Relaxed structures from a DFT study of a Si vacancy near the interface of SiO2 on 4H-SiC(11-20)

They can include metastable forms and reference structures, such as a clean host or a free molecule. Learned potentials proposed many of the starting structures, and made any amorphous part.

A periodic cell (C160H8O114Si211, charge +1, net moment 1 μB), relaxed in HSE06:
493
Lattice="10.6618 10.0772 0 -10.6618 10.0772 0 0.455 0.5969 26.1351" pbc="T T T"
C 8.092 12.207 0.541
C 4.529 7.102 0.64
C -4.266 9.541 0.629
C 6.391 9.55 0.598
Si -7.879 10.243 0.64
Si 2.773 10.254 0.614
C -7.84 12.17 0.608
C -2.574 12.215 0.554
C 2.804 12.175 0.589
Si 4.563 5.216 0.733
C -6.137 7.09 0.673
Si -4.34 7.637 0.679
Si 6.306 7.66 0.678
Si -2.563 10.305 0.736
Si 8.096 10.309 0.723
Si 4.555 15.279 0.734
Si 1.018 2.647 0.781
C 0.931 4.544 0.798
C -4.342 4.609 0.835
Si -0.748 5.362 0.808
C -0.618 7.232 0.76
C -9.605 9.527 0.771
C 1.058 9.532 0.755
Si 1.002 12.735 0.775
Si -4.337 12.843 0.806
Si 6.318 12.818 0.776
C 0.912 14.63 0.803
Si -0.76 15.453 0.82
C -0.674 17.321 0.79
Si 1.168 7.686 0.901
C -4.329 14.719 0.874
Si 1.133 17.764 0.924
Si -1.658 2.724 2.149
Si 5.42 10.237 2.13
Si 0.107 0.182 2.236
C -3.4 7.117 2.232
Si 3.724 7.75 2.225
Si -1.622 7.782 2.246
C -7.001 9.63 2.21
C 3.65 9.642 2.178
C -1.66 9.672 2.245
C 8.996 9.674 2.238
Si -5.225 10.246 2.178
Si 0.11 10.266 2.229
Si -6.968 12.77 2.204
Si -1.663 12.836 2.152
Si 3.681 12.755 2.186
C 0.107 2.063 2.272
C -1.646 4.618 2.287
C 3.695 4.586 2.265
Si -3.422 5.231 2.32
Si 1.913 5.176 2.301
Si -6.962 7.724 2.263
C -5.204 12.146 2.291
C 5.446 12.121 2.261
C 0.099 12.156 2.271
C 3.669 14.639 2.252
C -1.67 14.745 2.299
Si 1.898 15.249 2.303
Si -1.694 17.882 2.283
C 1.996 7.047 2.381
C 7.112 7.226 2.365
Si -3.449 15.386 2.37
C 1.953 17.119 2.398
C 6.159 7.916 3.395
C 6.305 9.448 3.65
C 4.784 7.222 3.706
C -4.313 9.627 3.734
Si 8.074 10.22 3.749
Si 2.789 10.255 3.738
C -7.876 12.149 3.749
C 2.781 12.144 3.74
C 8.102 12.128 3.727
C -2.535 12.185 3.739
Si 1.002 2.685 3.8
C -4.321 4.57 3.819
C 1.016 4.567 3.826
Si -0.754 5.215 3.813
Si 4.617 5.274 3.781
C -6.058 7.104 3.78
C -0.741 7.119 3.788
Si -4.289 7.739 3.771
Si 1.042 7.731 3.823
C -9.652 9.612 3.774
C 1.019 9.621 3.764
Si -7.872 10.254 3.757
Si -2.543 10.283 3.77
Si -4.31 12.782 3.813
Si 1.002 12.765 3.799
Si 6.338 12.757 3.779
C 1.004 14.648 3.833
Si -0.76 15.296 3.823
Si 4.571 15.279 3.787
C -0.807 17.195 3.822
Si 1.015 17.805 3.849
C -4.295 14.71 3.874
Si 5.465 10.186 5.239
Si 0.122 0.157 5.311
C 0.112 2.047 5.327
Si -1.661 2.679 5.289
C -1.648 4.569 5.329
C 3.705 4.607 5.305
Si -3.421 5.205 5.335
Si 1.923 5.213 5.334
C -3.406 7.104 5.309
C 1.973 7.107 5.325
Si -6.964 7.727 5.312
Si -1.635 7.736 5.316
Si 3.764 7.749 5.264
C -6.979 9.618 5.295
C -1.651 9.63 5.302
C 3.685 9.619 5.281
C 8.971 9.588 5.305
Si 0.13 10.248 5.309
Si -5.203 10.25 5.29
C 0.124 12.143 5.333
C 5.469 12.094 5.298
C -5.201 12.15 5.329
Si 3.686 12.746 5.287
Si -6.977 12.78 5.288
Si -1.648 12.765 5.307
C 3.689 14.642 5.32
Si 1.915 15.276 5.348
C -1.632 14.674 5.362
Si -3.395 15.259 5.406
C 1.915 17.175 5.358
Si -1.617 17.797 5.378
C -6.074 7.097 6.839
C -0.727 7.103 6.84
C 4.641 7.093 6.802
Si -4.299 7.726 6.841
C -4.311 9.617 6.83
C 1.027 9.615 6.842
C 6.374 9.568 6.793
Si -2.534 10.245 6.843
Si 2.802 10.242 6.828
Si 8.129 10.244 6.848
Si -7.864 10.251 6.835
C -7.867 12.149 6.827
C -2.534 12.143 6.846
C 2.799 12.133 6.829
C 8.125 12.13 6.837
Si 6.349 12.746 6.841
Si 1.014 2.685 6.86
C -4.309 4.561 6.859
C 1.03 4.575 6.862
Si -0.747 5.205 6.854
Si 4.582 5.201 6.854
Si 1.055 7.727 6.851
Si 6.406 7.693 6.881
C -9.647 9.614 6.85
Si -4.309 12.751 6.867
Si 1.023 12.758 6.868
C 1.034 14.647 6.882
C -4.301 14.658 6.901
Si -0.731 15.275 6.894
Si 4.582 15.277 6.853
C -0.742 17.169 6.887
Si 1.044 17.806 6.882
C 0.129 2.064 8.402
Si -1.646 2.686 8.382
C -1.635 4.573 8.383
C 3.698 4.574 8.385
Si -3.411 5.2 8.388
Si 1.922 5.202 8.397
C -3.402 7.097 8.37
C 1.945 7.098 8.379
C 7.282 7.084 8.397
Si -6.958 7.723 8.375
Si -1.624 7.723 8.377
Si 3.72 7.721 8.362
C -6.977 9.614 8.371
C -1.642 9.614 8.374
C 3.695 9.603 8.36
C 9.019 9.613 8.381
Si -5.2 10.242 8.376
Si 0.135 10.242 8.385
Si 5.467 10.223 8.363
C -5.202 12.139 8.397
C 0.133 12.135 8.405
C 5.467 12.119 8.377
Si -6.98 12.761 8.373
Si -1.64 12.756 8.395
Si 3.688 12.752 8.369
C -1.628 14.644 8.408
C 3.7 14.642 8.388
Si -3.397 15.269 8.431
Si 1.928 15.277 8.412
C 1.927 17.175 8.405
Si -1.615 17.807 8.421
Si 0.133 20.327 8.394
Si 1.018 2.688 9.948
C -4.295 4.567 9.924
C 1.037 4.575 9.934
Si -0.738 5.205 9.914
Si 4.592 5.198 9.926
C -6.061 7.093 9.893
C -0.725 7.099 9.906
C 4.607 7.091 9.886
Si -4.286 7.722 9.907
Si 1.047 7.725 9.919
Si 6.374 7.724 9.925
C -9.644 9.619 9.928
C -4.311 9.613 9.91
C 1.023 9.615 9.919
C 6.355 9.609 9.903
Si -7.866 10.241 9.915
Si -2.534 10.24 9.914
Si 2.8 10.236 9.907
Si 8.13 10.246 9.919
C -7.871 12.133 9.898
C -2.538 12.135 9.924
C 2.796 12.127 9.894
C 8.125 12.137 9.917
Si -4.313 12.756 9.944
Si 6.35 12.755 9.927
C -4.295 14.645 9.946
C 1.04 14.647 9.945
Si -0.731 15.278 9.937
Si 4.593 15.275 9.923
C -0.723 17.175 9.934
Si 1.046 17.805 9.94
Si 1.022 12.759 9.95
C -1.62 4.575 11.443
C -3.371 7.099 11.431
C 1.94 7.099 11.447
C 7.292 7.099 11.44
Si -6.947 7.709 11.425
Si -1.6 7.73 11.447
Si 3.713 7.708 11.419
C -6.978 9.6 11.447
C -1.647 9.617 11.442
C 3.686 9.597 11.441
C 9.013 9.619 11.448
Si -5.214 10.246 11.449
Si 5.447 10.248 11.444
Si -6.989 12.753 11.431
Si 3.675 12.752 11.427
C 0.116 2.078 11.505
Si -1.654 2.689 11.457
C 3.703 4.559 11.454
Si -3.397 5.202 11.456
Si 1.937 5.206 11.47
Si 0.128 10.252 11.464
C -5.214 12.138 11.478
C 5.451 12.138 11.467
C 0.118 12.152 11.505
Si -1.652 12.761 11.462
C 3.705 14.634 11.454
C -1.62 14.65 11.458
Si -3.396 15.278 11.474
Si 1.941 15.283 11.479
C 1.941 17.177 11.46
Si -1.6 17.81 11.467
Si 0.126 20.334 11.472
C -6.001 7.032 12.89
C 4.659 7.032 12.886
Si -4.268 7.736 12.945
C -7.924 12.109 12.905
C 2.74 12.108 12.9
C -4.276 4.567 13.007
C 1.088 4.62 13.038
Si -0.704 5.229 12.958
Si 4.604 5.155 13
C -0.698 7.11 12.987
Si 1.082 7.741 13
Si 6.391 7.737 12.95
C -4.35 9.626 12.976
C 1.006 9.616 12.994
C 6.31 9.627 12.973
Si -7.891 10.23 12.983
Si -2.572 10.223 12.976
Si 2.772 10.229 12.977
Si 8.089 10.226 12.98
C -2.572 12.12 12.988
C 8.09 12.122 12.984
Si -4.326 12.759 13.034
Si 6.336 12.761 13.026
C -4.277 14.643 13.018
C 1.089 14.695 13.045
Si 4.606 15.232 12.998
Si -0.702 15.305 12.97
C -0.697 17.188 13.001
Si 1.084 17.819 13.011
C 1.005 19.695 13.001
Si 1.021 2.722 13.059
Si 1.023 12.797 13.057
Si -1.68 2.732 14.432
Si -6.794 7.682 14.388
Si 3.865 7.682 14.384
Si -7.088 12.67 14.427
Si 3.576 12.67 14.423
Si -1.678 12.806 14.434
C -1.619 4.611 14.462
Si -3.37 5.3 14.485
C -3.392 7.16 14.491
C 2.084 7.206 14.519
C 7.268 7.16 14.494
Si -1.632 7.699 14.512
C -6.941 9.523 14.476
C 3.72 9.523 14.472
C -1.667 9.554 14.452
C 8.992 9.557 14.458
Si 0.04 10.217 14.496
Si 10.701 10.218 14.502
C -1.62 14.687 14.472
Si -3.37 15.377 14.494
C 2.086 17.284 14.526
Si -1.634 17.778 14.523
C 0.064 2.039 14.587
C 3.73 4.496 14.579
Si 2 5.327 14.587
Si -5.211 10.22 14.567
Si 5.449 10.221 14.564
C -5.301 12.117 14.557
C 0.066 12.115 14.583
C 5.363 12.118 14.552
C 3.732 14.572 14.577
Si 2.002 15.403 14.592
H -2.159 9.93 15.356
H 8.499 9.935 15.361
H -7.783 12.16 15.624
H 2.88 12.157 15.619
O -5.894 7.268 15.721
O 4.765 7.268 15.718
O -4.225 5.007 15.843
O 0.967 5.058 15.809
O -0.951 6.922 15.831
O -7.597 9.481 15.782
O -4.454 9.467 15.816
O 0.568 9.467 15.843
O 3.063 9.479 15.777
O 6.205 9.468 15.814
O 5.48 12.767 15.846
O 0.968 15.138 15.815
O -0.957 16.998 15.843
O 0.568 19.542 15.847
Si -0.638 5.315 15.897
Si 1.789 8.411 15.948
O -5.183 12.767 15.851
O -4.228 15.085 15.851
Si -0.637 15.392 15.905
O 0.334 2.435 15.974
Si -4.361 7.824 15.965
Si 6.298 7.824 15.964
O -2.199 12.416 15.954
O 8.457 12.422 15.951
O 0.34 12.512 15.969
Si -5.668 14.354 15.982
Si 4.996 14.354 15.977
Si 1.792 18.489 15.953
Si -0.977 2.814 16.93
Si -0.968 12.886 16.93
O -1.056 4.432 17.198
O -1.05 14.504 17.205
O 1.659 7.629 17.341
O 1.664 17.706 17.346
O 4.362 4.596 17.417
O -3.731 7.501 17.426
O 6.936 7.5 17.421
O 4.362 14.674 17.411
O -0.988 2.09 18.336
O -0.97 12.157 18.332
Si 1.699 7.814 18.943
Si -3.524 8.128 18.92
Si 7.146 8.127 18.915
Si 1.705 17.888 18.948
O -2.086 8.882 18.99
O 8.582 8.881 18.987
Si -6.128 14.37 18.986
Si 4.537 14.371 18.98
O 5.831 9.047 19.135
O -4.836 9.051 19.148
O -7.391 8.071 19.242
O 3.268 8.071 19.233
O 0.589 8.927 19.339
O -6.679 12.909 19.301
O 3.966 12.919 19.3
O 0.595 19 19.343
O -4.571 14.427 19.383
O 6.098 14.411 19.364
O 3.726 10.462 19.616
O -6.943 10.459 19.65
O 1.368 6.492 19.825
O 1.376 16.563 19.825
Si -1.357 2.135 19.905
O 3.708 5.344 19.861
Si -6.275 9.039 19.874
Si 4.388 9.041 19.854
Si -1.35 12.215 19.898
O 3.728 15.434 19.858
Si -0.856 9.228 20.005
Si -0.851 19.301 20.006
O -3.496 7.088 20.148
O 7.179 7.089 20.143
O -2.896 12.575 20.124
O 7.758 12.561 20.148
O 1.705 2.006 20.274
Si -7.366 11.845 20.269
Si 3.293 11.837 20.256
O 1.701 12.062 20.273
O -1.002 10.761 20.453
O 9.665 10.757 20.452
Si 6.862 13.795 20.65
O -0.501 3.219 20.734
O -0.494 13.3 20.726
Si -3.793 13.796 20.653
Si 2.44 5.727 20.776
Si 2.453 15.798 20.773
Si 0.98 3.004 21.316
O -2.945 4.889 21.34
Si 0.986 13.073 21.309
O -2.937 14.967 21.344
O 1.731 4.427 21.399
O -0.947 8.444 21.407
O -6.085 8.663 21.432
O 4.581 8.67 21.413
O 1.753 14.487 21.382
O -0.94 18.515 21.407
Si -3.509 6.373 21.596
Si -3.504 16.451 21.591
O -6.947 11.9 21.825
O 3.717 11.873 21.811
O -4.834 13.319 21.768
O 5.799 13.34 21.755
O 3.003 6.632 22
O 3.003 16.697 22.007
O -5.021 6.385 22.186
O 5.64 6.384 22.165
Si -6.28 7.38 22.394
Si 4.388 7.387 22.374
O -2.571 7.035 22.732
Si -5.659 12.305 22.687
Si 4.993 12.311 22.674
O -2.575 17.114 22.735
O 1.001 2.339 22.802
Si -1.688 8.38 22.83
O 0.998 12.419 22.8
Si -1.684 18.453 22.829
O -4.774 11.015 23.021
O 5.905 11.039 23.002
O 7.991 9.606 23.149
O -2.677 9.605 23.166
O -6.317 7.889 23.925
O 4.373 7.905 23.901
Si 7.194 10.768 23.931
O -0.552 8.292 23.988
Si -3.484 10.758 23.955
O -2.609 12.125 23.981
O 8.088 12.123 23.957
O 4.514 13.006 24.042
O -0.555 18.363 23.997
O -0.617 3.799 24.092
O -6.117 13.002 24.06
O -0.646 13.865 24.075
Si 0.859 3.155 24.183
Si 0.838 13.238 24.177
O 2.227 4.035 24.371
O 2.2 14.127 24.37
O -3.072 4.574 24.466
O -3.089 14.66 24.496
Si -2.016 3.323 24.772
Si -2.034 13.402 24.784
Si 3.642 3.678 25.143
Si 3.62 13.765 25.13
Si -6.743 8.352 25.398
Si 3.933 8.37 25.367
Si -0.379 8.988 25.425
O -4.199 10.491 25.416
O 6.471 10.49 25.383
Si -0.392 19.066 25.433
Si -2.905 5.807 25.532
O -3.235 7.425 25.491
O 7.475 7.436 25.534
O -6.821 9.989 25.505
O 3.845 10.006 25.481
O 9.132 10.133 25.546
O 0.769 2.46 25.649
O 4.32 5.102 25.561
O 0.944 9.966 25.553
O -1.532 10.12 25.559
O 0.744 12.552 25.648
O 4.302 15.185 25.553
Si -2.892 15.888 25.56
O 0.942 20.029 25.57
O -1.298 5.666 25.715
O 2.452 7.761 25.712
H 6.004 12.976 25.744
O -1.286 15.725 25.716
O 2.431 17.828 25.747
H -4.667 13.016 25.781
H 1.904 5.538 26.058
H 1.884 15.628 26.064

A periodic cell (C160H8O114Si211, net moment 2 μB), relaxed in HSE06:
493
Lattice="10.6618 10.0772 0 -10.6618 10.0772 0 0.455 0.5969 26.1351" pbc="T T T"
C 8.086 12.204 0.545
C 4.524 7.097 0.637
C -4.27 9.53 0.629
C 6.387 9.544 0.607
Si -7.889 10.235 0.646
Si 2.771 10.25 0.619
C -7.849 12.163 0.607
C -2.578 12.208 0.556
C 2.799 12.171 0.594
Si 4.557 5.21 0.732
C -6.149 7.084 0.681
Si -4.349 7.63 0.683
Si 6.303 7.652 0.685
Si -2.567 10.299 0.74
Si 8.09 10.303 0.734
Si 4.546 15.274 0.743
Si 1.01 2.643 0.785
C 0.924 4.54 0.797
C -4.349 4.605 0.841
Si -0.753 5.358 0.81
C -0.621 7.229 0.759
C -9.614 9.522 0.779
C 1.056 9.529 0.758
Si 0.996 12.732 0.784
Si -4.345 12.833 0.807
Si 6.311 12.813 0.784
C 0.903 14.626 0.811
Si -0.771 15.448 0.836
C -0.687 17.317 0.808
Si 1.165 7.683 0.902
C -4.337 14.709 0.87
Si 1.119 17.759 0.94
Si 5.42 10.23 2.144
Si 0.1 0.178 2.247
Si -1.662 2.724 2.156
C -3.404 7.112 2.233
Si 3.722 7.743 2.227
Si -1.624 7.778 2.248
C -7.01 9.621 2.212
C 3.648 9.637 2.181
C -1.662 9.665 2.244
C 8.989 9.672 2.246
Si -5.233 10.232 2.176
Si 0.108 10.261 2.234
Si -6.972 12.762 2.204
Si -1.67 12.831 2.163
Si 3.675 12.752 2.193
C 0.103 2.062 2.276
C -1.649 4.618 2.288
C 3.688 4.578 2.259
Si -3.426 5.228 2.325
Si 1.911 5.172 2.3
Si -6.981 7.717 2.275
C -5.213 12.122 2.281
C 5.441 12.118 2.267
C 0.094 12.15 2.276
C 3.659 14.636 2.258
C -1.68 14.739 2.309
Si 1.883 15.247 2.316
Si -1.71 17.874 2.313
C 1.994 7.042 2.378
C 7.101 7.215 2.367
Si -3.463 15.369 2.38
C 1.93 17.117 2.418
C 6.157 7.904 3.405
C 4.781 7.212 3.699
C 6.307 9.443 3.662
C -4.317 9.618 3.734
Si 2.79 10.251 3.744
C -7.878 12.143 3.75
C 2.776 12.142 3.744
C 8.099 12.137 3.73
C -2.54 12.169 3.74
Si 1.004 2.687 3.803
C -4.326 4.572 3.822
C 1.017 4.569 3.825
Si -0.753 5.215 3.815
Si 4.619 5.258 3.778
C -6.065 7.1 3.785
C -0.739 7.117 3.788
Si -4.294 7.733 3.774
Si 1.048 7.726 3.825
C -9.659 9.612 3.781
C 1.02 9.615 3.765
Si -7.88 10.248 3.762
Si 8.079 10.227 3.764
Si -2.546 10.275 3.772
Si -4.319 12.76 3.805
Si 0.993 12.765 3.807
Si 6.335 12.759 3.784
C 0.987 14.649 3.841
Si -0.789 15.306 3.848
Si 4.564 15.277 3.792
C -4.316 14.651 3.852
C -0.866 17.206 3.874
Si 0.969 17.803 3.874
Si 0.118 0.173 5.317
C 0.121 2.063 5.331
Si -1.657 2.684 5.294
C -1.647 4.574 5.331
C 3.707 4.602 5.305
Si -3.422 5.205 5.338
Si 1.931 5.212 5.334
C -3.407 7.102 5.311
C 1.984 7.106 5.325
Si -6.976 7.723 5.315
Si -1.633 7.732 5.317
Si 3.786 7.742 5.268
C -6.984 9.612 5.297
C -1.65 9.622 5.303
C 3.689 9.618 5.282
C 8.996 9.646 5.311
Si -5.207 10.241 5.292
Si 0.133 10.242 5.311
Si 5.47 10.191 5.254
C -5.204 12.133 5.33
C 0.125 12.129 5.336
C 5.466 12.103 5.301
Si 3.684 12.747 5.29
Si -6.974 12.776 5.29
Si -1.65 12.757 5.311
C 3.681 14.642 5.324
C -1.639 14.64 5.367
Si -3.425 15.223 5.392
Si 1.904 15.277 5.353
C 1.906 17.174 5.364
Si -1.753 17.845 5.457
Si 4.608 5.208 6.846
C -6.078 7.096 6.841
C -0.721 7.103 6.841
C 4.71 7.1 6.777
Si -4.301 7.722 6.842
Si 6.55 7.717 6.777
C -4.312 9.609 6.833
C 1.031 9.61 6.843
C 6.372 9.609 6.809
Si -7.867 10.248 6.838
Si -2.533 10.238 6.845
Si 2.808 10.24 6.828
Si 8.129 10.267 6.847
C -7.864 12.147 6.83
C 2.799 12.132 6.832
C 8.128 12.152 6.845
Si 6.349 12.75 6.846
Si 1.02 2.691 6.861
C -4.311 4.566 6.862
C 1.035 4.579 6.864
Si -0.742 5.206 6.855
Si 1.066 7.724 6.85
C -9.647 9.617 6.854
C -2.535 12.128 6.85
Si -4.312 12.736 6.873
Si 1.021 12.756 6.868
C -4.309 14.609 6.911
C 1.026 14.643 6.885
Si -0.746 15.278 6.886
Si 4.578 15.277 6.854
C -0.743 17.171 6.892
Si 1.025 17.804 6.883
Si 3.762 7.719 8.334
C 0.132 2.067 8.404
Si -1.642 2.693 8.385
C -1.631 4.579 8.386
C 3.705 4.576 8.38
Si -3.409 5.201 8.389
Si 1.934 5.206 8.394
C -3.398 7.096 8.371
C 1.969 7.1 8.372
C 7.29 7.08 8.385
Si -6.963 7.72 8.376
Si -1.619 7.721 8.376
C -6.978 9.608 8.374
C -1.639 9.608 8.376
C 3.704 9.604 8.358
C 9.021 9.616 8.382
Si -5.201 10.234 8.38
Si 0.139 10.239 8.384
Si 5.474 10.232 8.356
C -5.204 12.121 8.405
C 0.133 12.131 8.407
C 5.466 12.13 8.385
Si -6.973 12.762 8.372
Si -1.641 12.753 8.392
Si 3.689 12.754 8.37
C -1.63 14.639 8.408
C 3.696 14.644 8.39
Si -3.4 15.267 8.414
Si 1.923 15.278 8.41
C 1.926 17.175 8.406
Si -1.614 17.799 8.418
Si 0.132 20.327 8.394
Si 1.022 2.689 9.946
C -4.293 4.57 9.927
C 1.042 4.576 9.933
Si -0.732 5.207 9.913
Si 4.6 5.198 9.918
C -6.059 7.092 9.895
C -0.714 7.1 9.905
C 4.616 7.091 9.88
Si -4.283 7.719 9.908
Si 1.063 7.724 9.911
Si 6.385 7.72 9.899
C -9.641 9.62 9.931
C -4.308 9.607 9.914
C 1.029 9.614 9.919
C 6.359 9.61 9.902
Si -7.865 10.24 9.914
Si -2.531 10.237 9.912
Si 2.807 10.232 9.901
Si 8.132 10.245 9.915
C -7.868 12.134 9.898
C -2.536 12.131 9.926
C 2.797 12.125 9.895
C 8.127 12.14 9.92
Si -4.311 12.753 9.941
Si 1.023 12.757 9.948
Si 6.352 12.758 9.928
C -4.291 14.641 9.943
C 1.04 14.645 9.947
Si -0.733 15.278 9.931
Si 4.594 15.275 9.922
C -0.718 17.174 9.94
Si 1.046 17.804 9.94
C -1.616 4.576 11.444
C -3.365 7.099 11.432
C 1.948 7.099 11.445
C 7.295 7.099 11.434
Si -6.944 7.708 11.424
Si -1.593 7.73 11.444
Si 3.722 7.707 11.409
C -6.975 9.599 11.449
C -1.642 9.615 11.443
C 3.691 9.597 11.439
C 9.017 9.619 11.45
Si -5.211 10.245 11.449
Si 5.454 10.245 11.439
Si -6.985 12.753 11.428
Si 3.678 12.75 11.425
C 0.119 2.079 11.507
Si -1.651 2.689 11.456
C 3.708 4.558 11.452
Si -3.393 5.202 11.455
Si 1.943 5.206 11.467
Si 0.133 10.251 11.461
C -5.211 12.136 11.48
C 5.454 12.138 11.47
C 0.12 12.15 11.507
Si -1.651 12.76 11.46
C -1.617 14.648 11.458
C 3.707 14.633 11.455
Si -3.393 15.278 11.466
Si 1.942 15.282 11.477
C 1.945 17.176 11.462
Si -1.598 17.808 11.464
Si 0.129 20.334 11.47
C -5.997 7.031 12.891
C 4.663 7.031 12.883
Si -4.263 7.735 12.944
Si 6.396 7.736 12.942
C -7.92 12.108 12.905
C 2.743 12.106 12.902
C -4.272 4.566 13.008
C 1.093 4.619 13.038
Si -0.7 5.228 12.956
Si 4.609 5.154 12.995
C -0.692 7.109 12.987
Si 1.089 7.74 12.996
C -4.346 9.625 12.978
C 1.011 9.615 12.994
C 6.315 9.626 12.973
Si -7.887 10.229 12.982
Si -2.568 10.221 12.975
Si 2.777 10.227 12.973
Si 8.093 10.225 12.978
C -2.569 12.118 12.989
C 8.093 12.122 12.985
Si -4.323 12.759 13.032
Si 6.339 12.76 13.026
C -4.273 14.642 13.016
C 1.091 14.694 13.046
Si 4.609 15.231 12.996
Si -0.701 15.304 12.968
C -0.694 17.187 13.004
Si 1.086 17.818 13.009
C 1.008 19.695 13.003
Si 1.025 2.722 13.057
Si 1.026 12.796 13.056
Si -1.677 2.731 14.43
Si -6.79 7.681 14.387
Si 3.871 7.68 14.379
Si -7.084 12.67 14.425
Si 3.578 12.669 14.422
Si -1.676 12.805 14.433
C -1.615 4.611 14.463
Si -3.366 5.3 14.485
C -3.387 7.159 14.493
C 2.089 7.206 14.518
C 7.271 7.159 14.492
Si -1.627 7.698 14.51
C -6.937 9.522 14.477
C 3.724 9.521 14.47
C -1.663 9.553 14.451
C 8.996 9.556 14.459
Si 0.045 10.216 14.493
Si 10.705 10.217 14.502
C -1.617 14.685 14.472
Si -3.368 15.376 14.491
C 2.09 17.283 14.527
Si -1.631 17.777 14.521
C 0.067 2.038 14.588
C 3.735 4.496 14.577
Si 2.004 5.326 14.584
Si -5.207 10.22 14.566
Si 5.453 10.22 14.561
C -5.297 12.117 14.558
C 0.069 12.114 14.584
C 5.365 12.117 14.552
C 3.735 14.572 14.578
Si 2.004 15.402 14.59
H -2.155 9.929 15.355
H 8.503 9.934 15.362
H -7.778 12.162 15.624
H 2.885 12.159 15.62
O -5.891 7.268 15.722
O 4.768 7.268 15.716
O -4.222 5.006 15.844
O 0.972 5.058 15.81
O -0.948 6.922 15.832
O -7.593 9.48 15.784
O -4.451 9.467 15.818
O 0.572 9.466 15.843
O 3.067 9.479 15.776
O 6.207 9.467 15.814
O 5.484 12.766 15.848
O 0.971 15.138 15.816
O -0.956 16.998 15.845
O 0.571 19.542 15.849
Si -0.633 5.315 15.895
Si 1.794 8.411 15.943
O -5.179 12.768 15.852
O -4.224 15.086 15.851
Si -0.635 15.391 15.903
O 0.335 2.434 15.978
Si -4.358 7.823 15.963
Si 6.302 7.823 15.959
O -2.196 12.416 15.956
O 8.458 12.424 15.951
O 0.344 12.51 15.971
Si -5.664 14.355 15.978
Si 4.999 14.353 15.975
Si 1.796 18.489 15.952
Si -0.977 2.816 16.93
Si -0.965 12.887 16.929
O -1.05 4.434 17.2
O -1.046 14.504 17.206
O 1.662 7.631 17.34
O 1.667 17.706 17.347
O 4.365 4.595 17.415
O -3.733 7.501 17.429
O 6.94 7.5 17.42
O 4.367 14.673 17.412
O -0.996 2.091 18.337
O -0.968 12.159 18.334
Si 1.699 7.814 18.94
Si -3.525 8.124 18.923
Si 7.148 8.123 18.913
Si 1.706 17.884 18.948
O -2.088 8.878 18.994
O 8.583 8.88 18.995
Si -6.127 14.368 18.983
Si 4.538 14.37 18.98
O 5.833 9.042 19.137
O -7.391 8.071 19.246
O 3.266 8.076 19.235
O -4.835 9.047 19.159
O 0.587 8.924 19.34
O -6.686 12.912 19.302
O 3.947 12.928 19.305
O 0.594 18.993 19.349
O -4.57 14.418 19.381
O 6.099 14.395 19.365
O -6.939 10.46 19.645
O 3.738 10.468 19.609
O 1.37 6.49 19.819
O 1.38 16.554 19.822
Si -1.356 2.134 19.907
O 3.715 5.349 19.857
Si -6.277 9.038 19.88
Si 4.39 9.043 19.854
Si -1.348 12.215 19.898
O 3.742 15.443 19.859
Si -0.857 9.226 20.007
Si -0.85 19.299 20.013
O -3.495 7.08 20.147
O 7.18 7.081 20.139
O -2.894 12.572 20.128
O 7.759 12.554 20.161
O 1.704 1.999 20.276
Si -7.367 11.843 20.269
Si 3.291 11.834 20.259
O 1.697 12.043 20.281
O -1.003 10.759 20.453
O 9.672 10.757 20.452
O -0.498 3.222 20.729
O -0.49 13.297 20.728
Si -3.795 13.792 20.655
Si 6.858 13.787 20.658
Si 2.444 5.726 20.771
Si 2.459 15.794 20.77
Si 0.981 3.002 21.315
O -2.952 4.885 21.345
Si 0.989 13.065 21.313
O -2.942 14.964 21.346
O 1.738 4.423 21.389
O -0.948 8.444 21.409
O -6.094 8.663 21.439
O 4.577 8.673 21.413
O 1.767 14.474 21.37
O -0.938 18.517 21.416
Si -3.512 6.371 21.599
Si -3.506 16.45 21.59
O -6.947 11.891 21.823
O 3.716 11.865 21.813
O -4.839 13.314 21.765
O 5.791 13.336 21.759
O 3 6.633 21.995
O 3 16.693 22.008
O -5.023 6.389 22.188
O 5.636 6.387 22.159
Si -6.286 7.38 22.402
Si 4.384 7.39 22.375
O -2.57 7.032 22.73
Si -5.662 12.301 22.69
Si 4.989 12.305 22.683
O -2.578 17.114 22.732
O 0.996 2.34 22.8
Si -1.69 8.379 22.834
O 0.999 12.418 22.804
Si -1.686 18.453 22.838
O -4.773 11.014 23.023
O 5.903 11.035 23.008
O 7.987 9.606 23.15
O -2.683 9.602 23.163
O -6.329 7.884 23.933
O 4.365 7.906 23.9
Si 7.191 10.765 23.942
O -0.554 8.292 23.989
Si -3.484 10.756 23.961
O -2.606 12.121 23.979
O 8.079 12.122 23.96
O 4.506 13.002 24.045
O -0.564 18.359 24.008
O -0.626 3.794 24.091
O -6.128 13.001 24.056
O -0.648 13.86 24.074
Si 0.852 3.152 24.186
Si 0.835 13.237 24.184
O 2.22 4.031 24.369
O 2.198 14.126 24.37
O -3.079 4.571 24.469
O -3.087 14.657 24.493
Si -2.023 3.32 24.782
Si -2.036 13.398 24.791
Si 3.633 3.673 25.146
Si 3.615 13.761 25.138
Si -6.755 8.345 25.409
Si 3.929 8.367 25.371
Si -0.383 8.987 25.43
O -4.203 10.486 25.416
O 6.464 10.487 25.39
Si -0.405 19.059 25.45
Si -2.914 5.801 25.539
O -3.249 7.417 25.49
O 7.471 7.43 25.535
O -6.83 9.983 25.508
O 3.84 10.004 25.48
O 9.121 10.13 25.549
O 4.311 5.098 25.557
O 0.936 9.968 25.556
O -1.54 10.116 25.557
O 4.299 15.181 25.557
Si -2.896 15.881 25.566
O 0.929 20.023 25.578
O 0.76 2.458 25.65
O -1.307 5.663 25.716
O 2.445 7.761 25.708
O 0.742 12.55 25.651
H 5.999 12.974 25.749
O -1.289 15.718 25.723
H -4.665 13.011 25.773
O 2.419 17.824 25.759
H 1.899 5.533 26.057
H 1.874 15.626 26.073
